Relaxed structures: Fd-3m PrPt2(111) on Fm-3m Cu(111)

4 cells of PrPt2(111) on 19 of Cu(111), with [1-10] along [2-53]; the film is strained by +0.1% and +0.1% in the plane and +0.0% along its normal. The learned potential PET-MAD placed the film on the substrate, for up to three pairs of terminations. DFT then relaxed up to 6 Å on each side of the interface, with the rest of the substrate held and the rest of the film rigid, and the same atoms of each slab alone.

The interface (114 Cu, 24 Pr and 48 Pt atoms), relaxed in r2SCAN+rVV10:
186
Lattice="-1.262 -10.929 0 8.8338 -6.5574 0 0 0 38.4" pbc="T T F"
Cu 5.048 -14.577 6.666
Cu 7.572 -14.577 6.666
Cu 1.262 -12.391 6.666
Cu 3.787 -12.391 6.666
Cu 6.31 -12.391 6.666
Cu 0.001 -10.205 6.666
Cu 2.525 -10.205 6.666
Cu 5.048 -10.205 6.666
Cu 7.572 -10.205 6.666
Cu 1.263 -8.019 6.666
Cu 3.787 -8.019 6.666
Cu 6.31 -8.019 6.666
Cu 0.001 -5.834 6.666
Cu 2.525 -5.834 6.666
Cu 5.048 -5.834 6.666
Cu 7.572 -5.834 6.666
Cu 1.263 -3.648 6.666
Cu 3.787 -3.648 6.666
Cu 0.001 -1.462 6.666
Cu 7.572 -16.034 8.693
Cu 3.786 -13.849 8.693
Cu 6.31 -13.849 8.693
Cu 0 -11.663 8.693
Cu 2.524 -11.663 8.693
Cu 5.048 -11.663 8.693
Cu 7.572 -11.663 8.693
Cu 1.262 -9.477 8.693
Cu 3.786 -9.477 8.693
Cu 6.31 -9.477 8.693
Cu 0 -7.291 8.693
Cu 2.524 -7.291 8.693
Cu 5.048 -7.291 8.693
Cu 7.572 -7.291 8.693
Cu 1.262 -5.106 8.693
Cu 3.786 -5.106 8.693
Cu 6.31 -5.106 8.693
Cu 0 -2.92 8.693
Cu 2.524 -2.92 8.693
Cu 6.315 -15.298 10.726
Cu 2.529 -13.113 10.726
Cu 5.053 -13.113 10.726
Cu 7.577 -13.113 10.726
Cu -1.257 -10.927 10.726
Cu 1.267 -10.927 10.726
Cu 3.791 -10.927 10.726
Cu 6.315 -10.927 10.726
Cu 0.005 -8.741 10.726
Cu 2.529 -8.741 10.726
Cu 5.053 -8.741 10.726
Cu 7.577 -8.741 10.726
Cu 1.267 -6.555 10.726
Cu 3.791 -6.555 10.726
Cu 6.315 -6.555 10.726
Cu 0.005 -4.369 10.726
Cu 2.529 -4.369 10.726
Cu 5.053 -4.369 10.726
Cu 1.267 -2.184 10.726
Cu 1.276 -12.384 12.746
Cu 1.276 -3.645 12.743
Cu 0.01 -1.457 12.748
Cu 5.076 -14.575 12.806
Cu 7.579 -14.564 12.8
Cu 3.803 -12.382 12.78
Cu 6.316 -12.4 12.801
Cu 0.017 -10.177 12.771
Cu 2.531 -10.187 12.777
Cu 5.056 -10.209 12.791
Cu 7.563 -10.215 12.764
Cu 1.276 -8.004 12.79
Cu 3.804 -8.018 12.778
Cu 6.318 -8.029 12.78
Cu 0.018 -5.835 12.778
Cu 2.555 -5.831 12.775
Cu 5.075 -5.834 12.791
Cu 7.582 -5.833 12.785
Cu 3.821 -3.656 12.768
Cu -0.028 -2.936 14.742
Cu 2.553 -2.935 14.746
Cu 7.553 -16.032 14.826
Cu 3.804 -13.817 14.819
Cu 7.587 -11.687 14.816
Cu 0.005 -11.624 14.751
Cu 2.498 -11.635 14.79
Cu 3.783 -9.466 14.834
Cu 2.549 -7.292 14.827
Cu 5.05 -7.303 14.829
Cu 7.573 -7.329 14.807
Cu 1.305 -5.089 14.781
Cu 6.317 -13.845 14.943
Cu 5.059 -11.669 14.861
Cu 1.267 -9.453 14.865
Cu 6.302 -9.486 14.863
Cu -0.006 -7.293 14.854
Cu 3.812 -5.108 14.856
Cu 6.32 -5.094 14.865
Cu 1.247 -2.186 16.632
Cu 2.432 -13.043 16.79
Cu 3.727 -10.922 16.823
Cu 8.8 -6.655 16.814
Cu 6.316 -6.606 16.831
Cu 1.303 -6.521 16.799
Cu 0.104 -4.352 16.778
Cu 6.374 -10.965 16.883
Cu -0.06 -8.765 16.894
Cu 5.052 -8.775 16.939
Cu 3.813 -6.516 16.936
Cu 2.561 -4.33 16.943
Cu 5.038 -4.277 16.887
Cu 6.316 -15.326 17.022
Cu 5.025 -13.099 17.03
Cu 7.599 -13.082 17.036
Cu 1.194 -10.902 16.954
Cu 7.581 -8.81 16.981
Cu 2.496 -8.731 16.959
Pt 7.668 -16.519 19.011
Pt 3.301 -13.525 19.011
Pt 8.032 -11.239 19.006
Pt 3.819 -7.953 19.025
Pr 5.018 -10.85 19.446
Pr 0.679 -7.522 19.446
Pr 5.735 -5.42 19.447
Pr 1.286 -2.09 19.375
Pt 2.544 -11.963 21.181
Pt 0.357 -10.298 21.215
Pt 7.599 -9.731 21.204
Pt 2.876 -9.214 21.236
Pt 5.393 -8.097 21.235
Pt 7.932 -7.003 21.194
Pt 3.168 -6.478 21.221
Pt 0.955 -4.817 21.177
Pt 3.493 -3.754 21.21
Pt 6.981 -15.206 21.268
Pt 4.761 -13.585 21.278
Pt 7.272 -12.474 21.274
Pr 5.075 -10.843 22.842
Pr 0.667 -7.565 22.84
Pr 5.709 -5.386 22.839
Pr 1.293 -2.107 22.795
Pt 1.927 -10.503 23.42
Pt 6.983 -8.286 23.42
Pt 2.533 -5.016 23.416
Pt 6.341 -13.76 23.454
Pr 8.233 -11.198 23.948
Pr 7.611 -16.679 23.952
Pr 3.177 -13.398 23.951
Pr 3.817 -7.927 23.956
Pt 5.392 -15.036 25.646
Pt 7.913 -13.943 25.647
Pt 5.708 -12.302 25.649
Pt 0.975 -11.757 25.646
Pt 3.496 -10.664 25.647
Pt 6.023 -9.572 25.646
Pt 1.291 -9.024 25.649
Pt 8.544 -8.478 25.647
Pt 6.339 -6.838 25.649
Pt 1.606 -6.293 25.646
Pt 4.127 -5.199 25.647
Pt 1.922 -3.559 25.649
Pr 7.596 -16.671 27.337
Pr 3.179 -13.392 27.337
Pr 8.227 -11.206 27.337
Pr 3.81 -7.928 27.337
Pt 5.074 -10.843 27.9
Pt 0.657 -7.565 27.9
Pt 5.705 -5.379 27.9
Pt 1.288 -2.1 27.9
Pr 6.334 -13.753 28.405
Pr 1.917 -10.474 28.405
Pr 6.965 -8.288 28.405
Pr 2.548 -5.01 28.405
Pt 4.129 -12.129 30.174
Pt 6.67 -11.027 30.168
Pt 4.443 -9.375 30.169
Pt -0.287 -8.851 30.174
Pt 2.254 -7.748 30.168
Pt 4.76 -6.665 30.174
Pt 0.026 -6.096 30.169
Pt 7.301 -5.562 30.168
Pt 5.074 -3.91 30.169
Pt 0.343 -3.386 30.174
Pt 2.885 -2.283 30.168
Pt 0.657 -0.631 30.169
Pr 6.334 -13.758 31.684
Pr 1.917 -10.48 31.684
Pr 6.965 -8.294 31.684
Pr 2.548 -5.015 31.684

The strained slab of Fd-3m PrPt2(111) alone (24 Pr and 48 Pt atoms), relaxed in r2SCAN+rVV10:
72
Lattice="-1.262 -10.929 0 8.8338 -6.5574 0 0 0 25.92" pbc="T T F"
Pt 7.625 -16.665 6.673
Pt 3.187 -13.381 6.673
Pt 8.23 -11.205 6.673
Pt 3.836 -7.914 6.671
Pr 5.091 -10.804 7.05
Pr 0.623 -7.5 7.048
Pr 5.672 -5.326 7.044
Pr 1.316 -2.052 7.052
Pt 6.979 -15.211 8.871
Pt 4.763 -13.56 8.883
Pt 7.3 -12.461 8.886
Pt 2.572 -11.924 8.876
Pt 0.352 -10.273 8.884
Pt 7.622 -9.742 8.877
Pt 2.893 -9.18 8.88
Pt 5.401 -8.093 8.88
Pt 7.941 -6.997 8.879
Pt 3.201 -6.464 8.872
Pt 0.978 -4.819 8.879
Pt 3.512 -3.714 8.883
Pr 5.095 -10.833 10.472
Pr 0.679 -7.558 10.468
Pr 5.727 -5.374 10.467
Pr 1.307 -2.09 10.473
Pt 6.354 -13.747 11.062
Pt 1.939 -10.464 11.062
Pt 6.986 -8.278 11.061
Pt 2.568 -5.002 11.061
Pr 7.615 -16.654 11.617
Pr 3.2 -13.377 11.617
Pr 8.247 -11.192 11.618
Pr 3.83 -7.912 11.617
Pt 5.409 -15.019 13.282
Pt 7.929 -13.926 13.282
Pt 5.725 -12.286 13.285
Pt 0.992 -11.741 13.282
Pt 3.513 -10.647 13.282
Pt 6.04 -9.555 13.282
Pt 1.308 -9.007 13.285
Pt 8.56 -8.461 13.282
Pt 6.356 -6.821 13.285
Pt 1.623 -6.276 13.282
Pt 4.144 -5.183 13.282
Pt 1.939 -3.542 13.285
Pr 7.613 -16.654 14.972
Pr 3.196 -13.375 14.972
Pr 8.244 -11.19 14.972
Pr 3.827 -7.911 14.972
Pt 5.091 -10.826 15.536
Pt 0.674 -7.548 15.536
Pt 5.722 -5.362 15.536
Pt 1.305 -2.083 15.536
Pr 6.351 -13.736 16.041
Pr 1.934 -10.457 16.041
Pr 6.982 -8.272 16.041
Pr 2.565 -4.993 16.041
Pt 4.146 -12.113 17.81
Pt 6.687 -11.01 17.803
Pt 4.46 -9.358 17.805
Pt -0.271 -8.834 17.81
Pt 2.27 -7.731 17.803
Pt 4.777 -6.648 17.81
Pt 0.043 -6.079 17.805
Pt 7.318 -5.545 17.803
Pt 5.091 -3.894 17.805
Pt 0.36 -3.37 17.81
Pt 2.901 -2.267 17.803
Pt 0.674 -0.615 17.805
Pr 6.351 -13.742 19.319
Pr 1.934 -10.463 19.319
Pr 6.982 -8.277 19.319
Pr 2.565 -4.998 19.319

The interface (114 Cu, 24 Pr and 48 Pt atoms), relaxed in r2SCAN+rVV10:
186
Lattice="-1.262 -10.929 0 8.8338 -6.5574 0 0 0 38.4" pbc="T T F"
Cu 5.048 -14.577 7.263
Cu 7.572 -14.577 7.263
Cu 1.262 -12.391 7.263
Cu 3.787 -12.391 7.263
Cu 6.31 -12.391 7.263
Cu 0.001 -10.205 7.263
Cu 2.525 -10.205 7.263
Cu 5.048 -10.205 7.263
Cu 7.572 -10.205 7.263
Cu 1.263 -8.019 7.263
Cu 3.787 -8.019 7.263
Cu 6.31 -8.019 7.263
Cu 0.001 -5.834 7.263
Cu 2.525 -5.834 7.263
Cu 5.048 -5.834 7.263
Cu 7.572 -5.834 7.263
Cu 1.263 -3.648 7.263
Cu 3.787 -3.648 7.263
Cu 0.001 -1.462 7.263
Cu 7.572 -16.034 9.29
Cu 3.786 -13.849 9.29
Cu 6.31 -13.849 9.29
Cu 0 -11.663 9.29
Cu 2.524 -11.663 9.29
Cu 5.048 -11.663 9.29
Cu 7.572 -11.663 9.29
Cu 1.262 -9.477 9.29
Cu 3.786 -9.477 9.29
Cu 6.31 -9.477 9.29
Cu 0 -7.291 9.29
Cu 2.524 -7.291 9.29
Cu 5.048 -7.291 9.29
Cu 7.572 -7.291 9.29
Cu 1.262 -5.106 9.29
Cu 3.786 -5.106 9.29
Cu 6.31 -5.106 9.29
Cu 0 -2.92 9.29
Cu 2.524 -2.92 9.29
Cu 6.315 -15.298 11.323
Cu 2.529 -13.113 11.323
Cu 5.053 -13.113 11.323
Cu 7.577 -13.113 11.323
Cu -1.257 -10.927 11.323
Cu 1.267 -10.927 11.323
Cu 3.791 -10.927 11.323
Cu 6.315 -10.927 11.323
Cu 0.005 -8.741 11.323
Cu 2.529 -8.741 11.323
Cu 5.053 -8.741 11.323
Cu 7.577 -8.741 11.323
Cu 1.267 -6.555 11.323
Cu 3.791 -6.555 11.323
Cu 6.315 -6.555 11.323
Cu 0.005 -4.369 11.323
Cu 2.529 -4.369 11.323
Cu 5.053 -4.369 11.323
Cu 1.267 -2.184 11.323
Cu 1.28 -12.396 13.342
Cu 1.252 -3.655 13.343
Cu 0.005 -1.448 13.345
Cu 5.07 -14.597 13.387
Cu 7.591 -14.556 13.391
Cu 3.793 -12.396 13.367
Cu 6.296 -12.392 13.385
Cu 0.007 -10.19 13.361
Cu 2.536 -10.17 13.363
Cu 5.039 -10.213 13.402
Cu 7.565 -10.211 13.362
Cu 1.27 -7.997 13.403
Cu 3.795 -8.016 13.408
Cu 6.289 -8.031 13.367
Cu 0.001 -5.829 13.37
Cu 2.556 -5.848 13.368
Cu 5.072 -5.844 13.402
Cu 7.586 -5.829 13.373
Cu 3.806 -3.652 13.356
Cu 2.527 -11.578 15.346
Cu 2.483 -2.965 15.347
Cu 7.569 -15.99 15.408
Cu 3.831 -13.872 15.396
Cu 0.053 -11.677 15.359
Cu 7.534 -11.691 15.402
Cu 1.236 -9.468 15.423
Cu 6.313 -9.5 15.429
Cu 7.504 -7.33 15.358
Cu 1.327 -5.149 15.36
Cu 3.808 -5.087 15.415
Cu -0.018 -2.868 15.36
Cu 6.312 -13.846 15.46
Cu 4.997 -11.671 15.486
Cu 3.794 -9.467 15.5
Cu 2.528 -7.301 15.5
Cu 5.041 -7.292 15.505
Cu 0.019 -7.245 15.497
Cu 6.341 -5.146 15.494
Cu 2.469 -13.046 17.155
Cu 8.787 -6.64 17.187
Cu 0.073 -4.374 17.182
Cu 6.266 -10.952 17.483
Cu 2.416 -8.804 17.498
Cu 5.13 -8.796 17.522
Cu -0.015 -8.716 17.497
Cu 3.771 -6.444 17.486
Cu 5.061 -4.375 17.497
Cu 1.251 -2.196 17.509
Cu 6.251 -15.285 17.579
Cu 7.57 -13.156 17.596
Cu 5.051 -13.082 17.59
Cu 1.154 -10.971 17.565
Cu 7.635 -8.808 17.572
Cu 2.534 -4.279 17.553
Cu 3.697 -10.913 17.686
Cu 6.319 -6.618 17.7
Cu 1.295 -6.504 17.706
Pr 7.531 -16.769 19.724
Pr 3.039 -13.434 19.713
Pr 8.182 -11.223 19.725
Pr 3.732 -7.977 19.826
Pt 6.262 -13.808 19.858
Pt 1.949 -10.45 19.912
Pt 6.761 -8.288 19.907
Pt 2.466 -5.195 19.919
Pr 5.016 -10.917 20.563
Pr 0.55 -7.627 20.565
Pr 5.629 -5.395 20.556
Pr 1.198 -2.151 20.61
Pt 4.693 -13.629 22.25
Pt 7.505 -9.788 22.25
Pt 6.88 -15.253 22.253
Pt 7.194 -12.549 22.257
Pt 2.462 -11.973 22.262
Pt 0.28 -10.354 22.254
Pt 2.775 -9.268 22.341
Pt 5.328 -8.158 22.341
Pt 7.827 -7.087 22.269
Pt 3.091 -6.503 22.342
Pt 0.908 -4.877 22.274
Pt 3.405 -3.801 22.252
Pr 4.997 -10.903 23.961
Pr 0.568 -7.618 23.962
Pr 5.632 -5.424 23.957
Pr 1.209 -2.152 23.967
Pt 7.526 -16.73 24.503
Pt 3.108 -13.454 24.501
Pt 8.149 -11.262 24.505
Pt 3.736 -7.986 24.544
Pr 6.26 -13.822 25.047
Pr 1.843 -10.543 25.047
Pr 6.891 -8.357 25.047
Pr 2.474 -5.078 25.047
Pt 4.051 -12.181 26.732
Pt 6.578 -11.09 26.729
Pt 4.366 -9.451 26.729
Pt -0.366 -8.903 26.732
Pt 2.161 -7.812 26.729
Pt 4.681 -6.717 26.732
Pt -0.051 -6.172 26.729
Pt 7.209 -5.626 26.729
Pt 4.997 -3.986 26.729
Pt 0.265 -3.438 26.732
Pt 2.792 -2.347 26.729
Pt 0.58 -0.708 26.729
Pr 6.265 -13.821 28.448
Pr 1.848 -10.542 28.448
Pr 6.896 -8.357 28.448
Pr 2.479 -5.078 28.448
Pt 5.001 -10.908 28.931
Pt 0.584 -7.629 28.931
Pt 5.632 -5.444 28.931
Pt 1.215 -2.165 28.931
Pr 7.53 -16.732 30.055
Pr 3.113 -13.453 30.055
Pr 8.161 -11.267 30.055
Pr 3.744 -7.989 30.055
Pt 5.333 -15.069 31.116
Pt 7.814 -13.996 31.119
Pt 5.645 -12.383 31.12
Pt 0.917 -11.79 31.116
Pt 3.397 -10.717 31.119
Pt 5.964 -9.604 31.116
Pt 1.228 -9.104 31.12
Pt 8.445 -8.532 31.119
Pt 6.276 -6.918 31.12
Pt 1.548 -6.326 31.116
Pt 4.028 -5.253 31.119
Pt 1.859 -3.64 31.12

The strained slab of Fd-3m PrPt2(111) alone (24 Pr and 48 Pt atoms), relaxed in r2SCAN+rVV10:
72
Lattice="-1.262 -10.929 0 8.8338 -6.5574 0 0 0 25.6" pbc="T T F"
Pr 7.483 -16.684 7.072
Pr 3.13 -13.44 7.125
Pr 8.204 -11.264 7.115
Pr 3.679 -7.964 7.081
Pt 6.24 -13.802 7.617
Pt 1.821 -10.488 7.614
Pt 6.862 -8.273 7.61
Pt 2.441 -5.053 7.62
Pr 5.028 -10.866 8.268
Pr 0.567 -7.644 8.309
Pr 5.616 -5.459 8.281
Pr 1.219 -2.111 8.278
Pt 2.482 -11.989 9.837
Pt 7.531 -9.804 9.811
Pt 6.889 -15.269 9.855
Pt 4.682 -13.623 9.881
Pt 7.208 -12.523 9.864
Pt 0.261 -10.348 9.887
Pt 2.8 -9.256 9.873
Pt 5.31 -8.163 9.89
Pt 7.842 -7.067 9.887
Pt 3.103 -6.528 9.855
Pt 0.896 -4.881 9.891
Pt 3.423 -3.782 9.861
Pr 4.983 -10.883 11.599
Pr 0.569 -7.595 11.617
Pr 5.617 -5.413 11.606
Pr 1.203 -2.137 11.603
Pt 7.512 -16.706 12.123
Pt 3.091 -13.431 12.118
Pt 8.131 -11.237 12.117
Pt 3.72 -7.97 12.122
Pr 6.248 -13.801 12.657
Pr 1.831 -10.522 12.657
Pr 6.879 -8.336 12.657
Pr 2.462 -5.058 12.657
Pt 4.039 -12.161 14.341
Pt 6.566 -11.07 14.339
Pt 4.354 -9.43 14.338
Pt -0.378 -8.882 14.341
Pt 2.149 -7.791 14.339
Pt 4.67 -6.697 14.341
Pt -0.063 -6.152 14.338
Pt 7.197 -5.605 14.339
Pt 4.985 -3.966 14.338
Pt 0.253 -3.418 14.341
Pt 2.78 -2.326 14.339
Pt 0.568 -0.687 14.338
Pr 6.253 -13.801 16.058
Pr 1.836 -10.522 16.058
Pr 6.884 -8.336 16.058
Pr 2.467 -5.057 16.058
Pt 4.989 -10.887 16.54
Pt 0.572 -7.609 16.54
Pt 5.62 -5.423 16.54
Pt 1.203 -2.144 16.54
Pr 7.518 -16.711 17.665
Pr 3.101 -13.433 17.665
Pr 8.149 -11.247 17.665
Pr 3.732 -7.968 17.665
Pt 5.321 -15.049 18.726
Pt 7.802 -13.976 18.729
Pt 5.633 -12.363 18.729
Pt 0.905 -11.77 18.726
Pt 3.385 -10.697 18.729
Pt 5.952 -9.584 18.726
Pt 1.216 -9.084 18.729
Pt 8.433 -8.511 18.729
Pt 6.264 -6.898 18.729
Pt 1.536 -6.305 18.726
Pt 4.016 -5.232 18.729
Pt 1.847 -3.619 18.729

The interface (114 Cu, 24 Pr and 48 Pt atoms), relaxed in r2SCAN+rVV10:
186
Lattice="-1.262 -10.929 0 8.8338 -6.5574 0 0 0 40.32" pbc="T T F"
Cu 5.048 -14.577 7.444
Cu 7.572 -14.577 7.444
Cu 1.262 -12.391 7.444
Cu 3.787 -12.391 7.444
Cu 6.31 -12.391 7.444
Cu 0.001 -10.205 7.444
Cu 2.525 -10.205 7.444
Cu 5.048 -10.205 7.444
Cu 7.572 -10.205 7.444
Cu 1.263 -8.019 7.444
Cu 3.787 -8.019 7.444
Cu 6.31 -8.019 7.444
Cu 0.001 -5.834 7.444
Cu 2.525 -5.834 7.444
Cu 5.048 -5.834 7.444
Cu 7.572 -5.834 7.444
Cu 1.263 -3.648 7.444
Cu 3.787 -3.648 7.444
Cu 0.001 -1.462 7.444
Cu 7.572 -16.034 9.471
Cu 3.786 -13.849 9.471
Cu 6.31 -13.849 9.471
Cu 0 -11.663 9.471
Cu 2.524 -11.663 9.471
Cu 5.048 -11.663 9.471
Cu 7.572 -11.663 9.471
Cu 1.262 -9.477 9.471
Cu 3.786 -9.477 9.471
Cu 6.31 -9.477 9.471
Cu 0 -7.291 9.471
Cu 2.524 -7.291 9.471
Cu 5.048 -7.291 9.471
Cu 7.572 -7.291 9.471
Cu 1.262 -5.106 9.471
Cu 3.786 -5.106 9.471
Cu 6.31 -5.106 9.471
Cu 0 -2.92 9.471
Cu 2.524 -2.92 9.471
Cu 6.315 -15.298 11.504
Cu 2.529 -13.113 11.504
Cu 5.053 -13.113 11.504
Cu 7.577 -13.113 11.504
Cu -1.257 -10.927 11.504
Cu 1.267 -10.927 11.504
Cu 3.791 -10.927 11.504
Cu 6.315 -10.927 11.504
Cu 0.005 -8.741 11.504
Cu 2.529 -8.741 11.504
Cu 5.053 -8.741 11.504
Cu 7.577 -8.741 11.504
Cu 1.267 -6.555 11.504
Cu 3.791 -6.555 11.504
Cu 6.315 -6.555 11.504
Cu 0.005 -4.369 11.504
Cu 2.529 -4.369 11.504
Cu 5.053 -4.369 11.504
Cu 1.267 -2.184 11.504
Cu 6.323 -12.392 13.549
Cu 5.061 -14.58 13.562
Cu 7.585 -14.576 13.555
Cu 1.268 -12.392 13.559
Cu 3.8 -12.392 13.555
Cu 0.016 -10.21 13.56
Cu 2.543 -10.202 13.551
Cu 5.059 -10.205 13.562
Cu 7.585 -10.206 13.554
Cu 1.266 -8.026 13.551
Cu 3.801 -8.016 13.552
Cu 6.333 -8.025 13.552
Cu 0.016 -5.831 13.561
Cu 2.541 -5.836 13.552
Cu 5.059 -5.835 13.553
Cu 7.579 -5.831 13.55
Cu 1.276 -3.654 13.551
Cu 3.801 -3.637 13.551
Cu 0.018 -1.456 13.56
Cu 7.579 -16.046 15.58
Cu 3.811 -13.854 15.61
Cu 6.322 -13.839 15.6
Cu 0.009 -11.664 15.638
Cu 2.522 -11.659 15.579
Cu 5.063 -11.672 15.601
Cu 7.566 -11.666 15.598
Cu 1.289 -9.494 15.603
Cu 6.305 -9.493 15.608
Cu 3.794 -9.448 15.609
Cu 0.003 -7.273 15.606
Cu 2.496 -7.316 15.578
Cu 5.09 -7.312 15.583
Cu 7.582 -7.27 15.599
Cu 1.296 -5.123 15.611
Cu 3.792 -5.065 15.578
Cu 6.292 -5.122 15.609
Cu 0.015 -2.914 15.579
Cu 2.509 -2.931 15.6
Cu 3.781 -6.556 17.445
Cu 6.278 -15.296 17.569
Cu 2.505 -13.134 17.565
Cu 3.8 -10.904 17.564
Cu 0.026 -8.744 17.56
Cu 7.559 -8.717 17.566
Cu 0.011 -4.399 17.559
Cu 5.048 -13.117 17.707
Cu 7.572 -13.111 17.71
Cu 1.261 -10.924 17.718
Cu 6.303 -10.927 17.712
Cu 5.052 -8.734 17.744
Cu 1.263 -6.566 17.747
Cu 8.83 -6.557 17.708
Cu 6.305 -6.548 17.75
Cu 5.037 -4.368 17.744
Cu 1.264 -2.187 17.708
Cu 2.529 -8.742 17.755
Cu 2.518 -4.377 17.753
Pr 7.6 -15.31 20.101
Pr 3.184 -12.031 20.102
Pr 8.232 -9.847 20.101
Pr 3.819 -6.566 20.109
Pt 5.408 -13.666 21.731
Pt 7.908 -12.598 21.73
Pt 5.733 -10.968 21.718
Pt 1.002 -10.394 21.732
Pt 3.496 -9.31 21.728
Pt 6.048 -8.204 21.732
Pt 1.313 -7.693 21.72
Pt 8.541 -7.118 21.732
Pt 6.354 -5.504 21.719
Pt 1.626 -4.929 21.729
Pt 4.12 -3.845 21.731
Pt 1.933 -2.229 21.721
Pr 7.615 -15.333 23.372
Pr 3.2 -12.054 23.373
Pr 8.247 -9.87 23.372
Pr 3.83 -6.589 23.376
Pt 4.46 -14.969 23.914
Pt 0.044 -11.69 23.915
Pt 5.091 -9.507 23.913
Pt 0.673 -6.227 23.914
Pr 6.353 -12.415 24.46
Pr 1.936 -9.136 24.459
Pr 6.984 -6.95 24.46
Pr 2.566 -3.671 24.46
Pt 6.035 -15.151 26.139
Pt 3.831 -13.511 26.141
Pt 1.618 -11.873 26.139
Pt 4.146 -10.78 26.138
Pt -0.586 -10.232 26.141
Pt 6.666 -9.687 26.139
Pt 4.462 -8.047 26.141
Pt -0.271 -7.502 26.138
Pt 2.249 -6.408 26.139
Pt 4.777 -5.316 26.138
Pt 0.045 -4.768 26.141
Pt 0.36 -2.037 26.138
Pr 6.35 -12.418 27.821
Pr 1.933 -9.14 27.821
Pr 6.981 -6.954 27.821
Pr 2.564 -3.675 27.821
Pt 7.613 -15.333 28.374
Pt 3.196 -12.054 28.374
Pt 8.244 -9.868 28.374
Pt 3.827 -6.59 28.374
Pr 4.457 -14.966 28.993
Pr 0.04 -11.687 28.993
Pr 5.088 -9.501 28.993
Pr 0.671 -6.222 28.993
Pt 6.66 -16.599 30.602
Pt 6.995 -13.869 30.605
Pt 2.243 -13.32 30.602
Pt 4.774 -12.248 30.605
Pt 7.291 -11.134 30.602
Pt 2.578 -10.59 30.605
Pt 0.358 -8.969 30.605
Pt 7.626 -8.404 30.605
Pt 2.874 -7.856 30.602
Pt 5.405 -6.783 30.605
Pt 3.209 -5.126 30.605
Pt 0.989 -3.504 30.605
Pr 4.459 -14.961 32.531
Pr 0.042 -11.683 32.531
Pr 5.09 -9.497 32.531
Pr 0.673 -6.218 32.531
Pt 6.36 -12.403 32.822
Pt 1.944 -9.124 32.822
Pt 6.991 -6.938 32.822
Pt 2.575 -3.66 32.822

The strained slab of Fd-3m PrPt2(111) alone (24 Pr and 48 Pt atoms), relaxed in r2SCAN+rVV10:
72
Lattice="-1.262 -10.929 0 8.8338 -6.5574 0 0 0 25.92" pbc="T T F"
Pr 7.619 -15.322 6.668
Pr 3.189 -12.062 6.669
Pr 8.24 -9.86 6.664
Pr 3.829 -6.612 6.665
Pt 5.523 -13.755 8.174
Pt 7.938 -12.485 8.175
Pt 5.622 -11.032 8.175
Pt 1.124 -10.479 8.168
Pt 3.53 -9.191 8.167
Pt 6.171 -8.293 8.164
Pt 1.207 -7.753 8.17
Pt 8.574 -6.994 8.165
Pt 6.245 -5.567 8.176
Pt 1.74 -5.01 8.174
Pt 4.147 -3.727 8.18
Pt 1.825 -2.284 8.165
Pr 7.618 -15.331 9.916
Pr 3.212 -12.051 9.918
Pr 8.259 -9.87 9.911
Pr 3.835 -6.579 9.913
Pt 4.469 -14.967 10.392
Pt 0.054 -11.686 10.39
Pt 5.104 -9.498 10.391
Pt 0.685 -6.226 10.391
Pr 6.365 -12.409 10.959
Pr 1.946 -9.131 10.955
Pr 6.991 -6.95 10.954
Pr 2.574 -3.664 10.96
Pt 6.046 -15.148 12.639
Pt 3.841 -13.508 12.642
Pt 1.629 -11.87 12.639
Pt 4.156 -10.777 12.639
Pt -0.576 -10.229 12.642
Pt 6.677 -9.684 12.639
Pt 4.472 -8.044 12.642
Pt -0.261 -7.499 12.639
Pt 2.26 -6.405 12.639
Pt 4.787 -5.313 12.639
Pt 0.055 -4.765 12.642
Pt 0.37 -2.034 12.639
Pr 6.361 -12.415 14.322
Pr 1.944 -9.137 14.322
Pr 6.992 -6.951 14.322
Pr 2.575 -3.672 14.322
Pt 7.624 -15.33 14.875
Pt 3.207 -12.051 14.875
Pt 8.255 -9.865 14.875
Pt 3.838 -6.587 14.875
Pr 4.467 -14.963 15.494
Pr 0.05 -11.684 15.494
Pr 5.098 -9.498 15.494
Pr 0.681 -6.219 15.494
Pt 6.671 -16.596 17.103
Pt 7.006 -13.866 17.106
Pt 2.254 -13.317 17.103
Pt 4.785 -12.245 17.106
Pt 7.302 -11.132 17.103
Pt 2.589 -10.587 17.106
Pt 0.368 -8.966 17.106
Pt 7.637 -8.401 17.106
Pt 2.885 -7.853 17.103
Pt 5.416 -6.78 17.106
Pt 3.22 -5.122 17.106
Pt 0.999 -3.501 17.106
Pr 4.47 -14.958 19.032
Pr 0.053 -11.68 19.032
Pr 5.101 -9.494 19.032
Pr 0.684 -6.215 19.032
Pt 6.371 -12.4 19.323
Pt 1.954 -9.121 19.323
Pt 7.002 -6.935 19.323
Pt 2.585 -3.657 19.323
